Relaxed structures: P63/mmc Os(0001) on Fm-3m Au(111)

13 cells of Os(0001) on 12 of Au(111), with [7-5-20] along [1-21]; the film is strained by +2.4% and +2.4% in the plane and −0.9% along its normal. The learned potential PET-MAD placed the film on the substrate, for up to three pairs of terminations. DFT then relaxed up to 6 Å on each side of the interface, with the rest of the substrate held and the rest of the film rigid, and the same atoms of each slab alone.

The interface (Au60Os78), relaxed in r2SCAN+rVV10:
138
Lattice="0 10.0714 0 -8.722 -5.0357 0 0 0 35.84" pbc="T T F"
Au -8.721 -3.36 6.615
Au -7.267 -0.842 6.615
Au -4.359 -0.842 6.615
Au -8.721 1.676 6.615
Au -5.813 1.676 6.615
Au -2.906 1.676 6.615
Au -7.267 4.194 6.615
Au -4.359 4.194 6.615
Au -1.452 4.194 6.615
Au -5.813 6.712 6.615
Au -2.906 6.712 6.615
Au -1.452 9.229 6.615
Au -7.268 -2.522 9.043
Au -5.814 -0.004 9.043
Au -2.907 -0.004 9.043
Au -7.268 2.514 9.043
Au -4.361 2.514 9.043
Au -1.453 2.514 9.043
Au -5.814 5.032 9.043
Au -2.907 5.032 9.043
Au 0 5.032 9.043
Au -4.361 7.549 9.043
Au -1.453 7.55 9.043
Au 0 10.067 9.043
Au -7.268 -4.196 11.414
Au -5.815 -1.679 11.414
Au -2.907 -1.679 11.414
Au -7.268 0.839 11.414
Au -4.361 0.839 11.414
Au -1.454 0.839 11.414
Au -5.815 3.357 11.414
Au -2.907 3.357 11.414
Au 0 3.357 11.414
Au -4.361 5.875 11.414
Au -1.454 5.875 11.414
Au 0 8.393 11.414
Au -7.24 -0.87 13.741
Au -0.001 1.64 13.741
Au -1.447 4.203 13.696
Au -4.353 -0.848 13.813
Au -1.462 -0.831 13.814
Au -8.671 1.701 13.762
Au -5.804 1.662 13.835
Au -2.945 1.676 13.755
Au -4.384 4.219 13.769
Au -5.793 6.712 13.817
Au -2.877 6.747 13.759
Au -7.264 4.193 13.864
Au -1.518 2.538 16.044
Au -7.401 -2.643 16.143
Au -8.69 -0.087 16.05
Au -2.819 5.108 16.073
Au -5.876 -0.209 16.216
Au -0.148 -0.059 16.223
Au -3.06 0.139 16.225
Au -7.134 2.427 16.25
Au -4.356 2.714 16.183
Au -5.848 5.135 16.24
Au -1.287 7.498 16.165
Au -4.197 7.559 16.227
Os -7.734 -4.381 18.606
Os -7.081 -1.672 18.635
Os -4.406 -0.924 18.604
Os -1.719 -0.145 18.621
Os -6.428 1.002 18.626
Os -3.712 1.753 18.632
Os -8.47 2.957 18.605
Os -5.738 3.693 18.602
Os -5.062 6.435 18.621
Os -2.419 7.195 18.624
Os -1.047 2.566 18.657
Os -3.06 4.483 18.651
Os -0.392 5.271 18.655
Os -8.191 -2.868 20.677
Os -5.52 -2.088 20.669
Os -2.842 -1.317 20.663
Os -7.538 -0.14 20.68
Os -4.856 0.618 20.669
Os -2.161 1.385 20.677
Os -6.877 2.566 20.669
Os -4.195 3.318 20.676
Os -1.5 4.104 20.684
Os -6.195 5.257 20.67
Os -3.52 6.035 20.675
Os -0.834 6.832 20.673
Os -0.144 9.535 20.667
Os -7.75 -4.413 22.795
Os -7.082 -1.698 22.793
Os -4.398 -0.926 22.787
Os -1.711 -0.155 22.791
Os -6.414 1.016 22.793
Os -3.727 1.783 22.792
Os -1.041 2.559 22.797
Os -8.428 2.95 22.795
Os -5.743 3.719 22.794
Os -3.061 4.491 22.795
Os -0.379 5.276 22.797
Os -5.072 6.431 22.788
Os -2.39 7.208 22.789
Os -8.203 -2.865 24.953
Os -5.519 -2.091 24.953
Os -2.835 -1.316 24.953
Os -7.532 -0.154 24.953
Os -4.848 0.621 24.953
Os -2.164 1.396 24.953
Os -6.861 2.558 24.953
Os -4.177 3.333 24.953
Os -1.493 4.107 24.953
Os -6.19 5.269 24.953
Os -3.506 6.044 24.953
Os -0.822 6.819 24.953
Os -0.151 9.53 24.953
Os -7.755 -4.417 27.11
Os -7.084 -1.705 27.11
Os -4.401 -0.93 27.11
Os -1.717 -0.156 27.11
Os -6.413 1.006 27.11
Os -3.73 1.781 27.11
Os -1.046 2.556 27.11
Os -8.426 2.943 27.11
Os -5.742 3.718 27.11
Os -3.059 4.493 27.11
Os -0.375 5.267 27.11
Os -5.072 6.429 27.11
Os -2.388 7.204 27.11
Os -8.204 -2.867 29.167
Os -5.52 -2.092 29.167
Os -2.836 -1.317 29.167
Os -7.533 -0.155 29.167
Os -4.849 0.619 29.167
Os -2.165 1.394 29.167
Os -6.862 2.556 29.167
Os -4.178 3.331 29.167
Os -1.494 4.106 29.167
Os -6.191 5.268 29.167
Os -3.507 6.042 29.167
Os -0.823 6.817 29.167
Os -0.152 9.529 29.167

The strained slab of P63/mmc Os(0001) alone (Os78), relaxed in r2SCAN+rVV10:
78
Lattice="0 10.0714 0 -8.722 -5.0357 0 0 0 24" pbc="T T F"
Os -7.774 -4.416 6.742
Os -7.103 -1.705 6.742
Os -4.419 -0.931 6.742
Os -1.735 -0.155 6.742
Os -6.432 1.007 6.742
Os -3.748 1.782 6.742
Os -1.064 2.556 6.742
Os -8.444 2.943 6.742
Os -5.761 3.718 6.742
Os -3.077 4.493 6.742
Os -0.393 5.268 6.742
Os -5.09 6.43 6.742
Os -2.406 7.205 6.742
Os -8.218 -2.868 8.783
Os -5.535 -2.093 8.783
Os -2.851 -1.318 8.783
Os -7.547 -0.156 8.783
Os -4.864 0.619 8.783
Os -2.18 1.393 8.784
Os -6.877 2.555 8.784
Os -4.193 3.33 8.783
Os -1.509 4.105 8.783
Os -6.206 5.267 8.783
Os -3.522 6.042 8.783
Os -0.838 6.816 8.783
Os -0.167 9.528 8.783
Os -7.765 -4.415 10.908
Os -7.094 -1.703 10.908
Os -4.411 -0.928 10.908
Os -1.727 -0.154 10.908
Os -6.423 1.008 10.908
Os -3.74 1.783 10.908
Os -1.056 2.558 10.908
Os -8.436 2.945 10.908
Os -5.753 3.72 10.908
Os -3.069 4.495 10.908
Os -0.385 5.269 10.908
Os -5.082 6.432 10.907
Os -2.398 7.206 10.907
Os -8.213 -2.868 13.066
Os -5.529 -2.093 13.066
Os -2.845 -1.318 13.066
Os -7.542 -0.156 13.066
Os -4.858 0.619 13.066
Os -2.175 1.393 13.066
Os -6.871 2.555 13.066
Os -4.187 3.33 13.066
Os -1.504 4.105 13.066
Os -6.2 5.267 13.066
Os -3.516 6.042 13.066
Os -0.833 6.816 13.066
Os -0.162 9.528 13.066
Os -7.766 -4.419 15.223
Os -7.095 -1.708 15.223
Os -4.411 -0.933 15.223
Os -1.727 -0.158 15.223
Os -6.424 1.004 15.223
Os -3.74 1.779 15.223
Os -1.056 2.553 15.223
Os -8.436 2.941 15.223
Os -5.753 3.715 15.223
Os -3.069 4.49 15.223
Os -0.385 5.265 15.223
Os -5.082 6.427 15.223
Os -2.398 7.202 15.223
Os -8.214 -2.869 17.28
Os -5.53 -2.095 17.28
Os -2.846 -1.32 17.28
Os -7.543 -0.158 17.28
Os -4.859 0.617 17.28
Os -2.175 1.392 17.28
Os -6.872 2.554 17.28
Os -4.188 3.329 17.28
Os -1.504 4.103 17.28
Os -6.201 5.265 17.28
Os -3.517 6.04 17.28
Os -0.834 6.815 17.28
Os -0.163 9.526 17.28
